Relaxed surfaces of WOs9 (P63/mmc)

Miller indices refer to the conventional cell with roughly a = 5.5 Å, c = 21.7 Å. A slab's termination, or an adsorbate's site, needn't be the most stable one. Unless it was free, the lattice is the bulk crystal's, which may come from another functional.

A (0001) slab (36 Os and 4 W atoms), relaxed in r2SCAN:
40
Lattice="5.4961 0 0 -2.7481 4.7598 0 0 0 34.2741" pbc="T T F"
Os 1.383 0.798 7.45
Os 4.114 0.798 7.45
Os 0 3.173 7.46
Os 2.748 3.163 7.45
Os 0 1.609 9.518
W 2.748 1.587 9.533
Os -1.354 3.955 9.518
Os 1.354 3.955 9.518
Os 1.349 0.779 11.711
Os 4.148 0.779 11.711
Os 0 3.173 11.725
Os 2.748 3.203 11.711
Os 0 1.607 13.902
W 2.748 1.587 13.874
Os -1.356 3.956 13.902
Os 1.356 3.956 13.902
Os 1.374 0.793 16.054
Os 4.122 0.793 16.054
Os 0 3.173 16.058
Os 2.748 3.173 16.054
Os 0 1.587 18.22
Os 2.748 1.587 18.216
Os -1.374 3.966 18.22
Os 1.374 3.966 18.22
Os 1.392 0.804 20.372
Os 4.104 0.804 20.372
W 0 3.173 20.4
Os 2.748 3.153 20.372
Os 2.748 1.587 22.549
Os 0 1.557 22.563
Os -1.399 3.981 22.563
Os 1.399 3.981 22.563
W 0 3.173 24.741
Os 1.394 0.805 24.756
Os 4.102 0.805 24.756
Os 2.748 3.15 24.756
Os 0 1.597 26.824
Os 2.748 1.587 26.814
Os -1.365 3.962 26.824
Os 1.365 3.962 26.824

A (10-10) slab (108 Os and 12 W atoms), relaxed in r2SCAN:
120
Lattice="5.4961 0 0 0 21.6899 0 0 0 27.4577" pbc="T T F"
Os 1.379 3.247 7.509
Os 4.117 3.247 7.509
Os 1.379 7.598 7.509
Os 4.117 7.598 7.509
Os 1.365 11.91 7.502
Os 4.131 11.91 7.502
Os 1.342 16.267 7.462
Os 4.154 16.267 7.462
Os 1.365 20.624 7.502
Os 4.131 20.624 7.502
Os 0 5.422 8.148
Os 0 1.096 8.18
Os 2.748 1.082 8.192
Os 2.748 5.422 8.203
Os 0 9.749 8.18
Os 2.748 9.763 8.192
Os 0 14.085 8.184
W 2.748 14.115 8.172
Os 0 18.45 8.184
W 2.748 18.42 8.172
Os 2.748 3.229 9.74
Os 2.748 7.616 9.74
Os 2.748 11.959 9.747
Os 0 16.267 9.728
Os 2.748 20.576 9.747
W 0 3.258 9.758
W 0 7.587 9.758
Os 0 11.936 9.754
Os 2.748 16.267 9.763
Os 0 20.599 9.754
Os 1.377 1.081 10.535
Os 4.119 1.081 10.535
Os 1.398 5.422 10.537
Os 4.098 5.422 10.537
Os 1.377 9.764 10.535
Os 4.119 9.764 10.535
Os 1.36 14.09 10.531
Os 4.136 14.09 10.531
Os 1.36 18.445 10.531
Os 4.136 18.445 10.531
Os 1.395 16.267 12.142
Os 4.101 16.267 12.142
Os 1.357 3.24 12.159
Os 4.139 3.24 12.159
Os 1.357 7.605 12.159
Os 4.139 7.605 12.159
Os 1.373 11.926 12.152
Os 4.124 11.926 12.152
Os 1.373 20.609 12.152
Os 4.124 20.609 12.152
Os 0 1.081 12.943
Os 2.748 1.085 12.941
Os 2.748 5.422 12.915
Os 0 9.764 12.943
Os 2.748 9.76 12.941
W 0 14.112 12.947
W 0 18.423 12.947
Os 0 5.422 12.951
Os 2.748 14.086 12.953
Os 2.748 18.449 12.953
Os 0 3.241 14.504
W 2.748 3.267 14.511
Os 0 7.604 14.504
W 2.748 7.578 14.511
Os 0 11.93 14.517
Os 2.748 11.926 14.514
Os 0 16.267 14.543
Os 2.748 16.267 14.506
Os 0 20.605 14.517
Os 2.748 20.609 14.514
Os 1.375 1.081 15.306
Os 4.121 1.081 15.306
Os 1.353 5.422 15.316
Os 4.143 5.422 15.316
Os 1.375 9.764 15.306
Os 4.121 9.764 15.306
Os 1.391 14.085 15.299
Os 4.105 14.085 15.299
Os 1.391 18.45 15.299
Os 4.105 18.45 15.299
Os 1.388 3.245 16.926
Os 4.108 3.245 16.926
Os 1.388 7.6 16.926
Os 4.108 7.6 16.926
Os 1.371 11.926 16.923
Os 4.125 11.926 16.923
Os 1.35 16.267 16.92
Os 4.146 16.267 16.92
Os 1.371 20.609 16.923
Os 4.125 20.609 16.923
Os 0 1.114 17.711
Os 2.748 1.091 17.704
Os 0 5.422 17.695
Os 2.748 5.422 17.73
Os 0 9.731 17.711
Os 2.748 9.754 17.704
Os 0 14.074 17.717
W 2.748 14.103 17.7
W 2.748 18.432 17.7
Os 0 18.461 17.717
Os 2.748 3.24 19.274
W 0 3.27 19.286
W 0 7.575 19.286
Os 2.748 7.605 19.274
Os 0 11.927 19.266
Os 2.748 11.94 19.278
Os 0 16.267 19.254
Os 2.748 16.267 19.31
Os 0 20.608 19.266
Os 2.748 20.594 19.278
Os 1.369 14.092 19.949
Os 4.127 14.092 19.949
Os 1.369 18.443 19.949
Os 4.127 18.443 19.949
Os 1.383 1.065 19.956
Os 4.113 1.065 19.956
Os 1.406 5.422 19.995
Os 4.09 5.422 19.995
Os 1.383 9.78 19.956
Os 4.113 9.78 19.956
